Relaxed surfaces of AgInSe2 (P-4m2)

Miller indices refer to the conventional cell with roughly a = 4.3 Å, c = 6.2 Å. A slab's termination, or an adsorbate's site, needn't be the most stable one. Unless it was free, the lattice is the bulk crystal's, which may come from another functional.

A (001) slab (6 Ag, 6 In and 12 Se atoms), relaxed in r2SCAN:
24
Lattice="5.9578 0 0 0 5.9578 0 0 0 33.3406" pbc="T T F"
Ag 0 0 8.527
Se 4.234 1.723 8.79
Se 1.723 4.234 8.79
In 2.979 0 10.361
In 0 2.979 10.361
Se 1.406 1.406 11.929
Se 4.552 4.552 11.929
Ag 2.979 2.979 13.305
Ag 0 0 13.738
Se 4.391 1.567 15.117
Se 1.567 4.391 15.117
In 2.979 0 16.67
In 0 2.979 16.67
Se 1.412 1.412 18.224
Se 4.546 4.546 18.224
Ag 2.979 2.979 19.603
Ag 0 0 20.035
Se 4.385 1.573 21.411
Se 1.573 4.385 21.411
In 2.979 0 22.979
In 0 2.979 22.979
Se 1.256 1.256 24.55
Se 4.702 4.702 24.55
Ag 2.979 2.979 24.814

A (001) slab (3 Ag, 3 In and 6 Se atoms), relaxed in r2SCAN with the first 6 atoms held:
12
Lattice="4.2128 0 0 0 4.2128 0 0 0 31.7378" pbc="T T F"
Se 0 2.106 11.911
Ag 0 0 13.514
Se 2.106 0 15.116
In 2.106 2.106 16.67
Se 0 2.106 18.224
Ag 0 0 19.827
Ag 0 0 7.381
Se 2.106 0 8.731
In 2.106 2.106 10.382
Se 2.106 0 21.352
In 2.106 2.106 22.986
Se 0 2.106 24.474
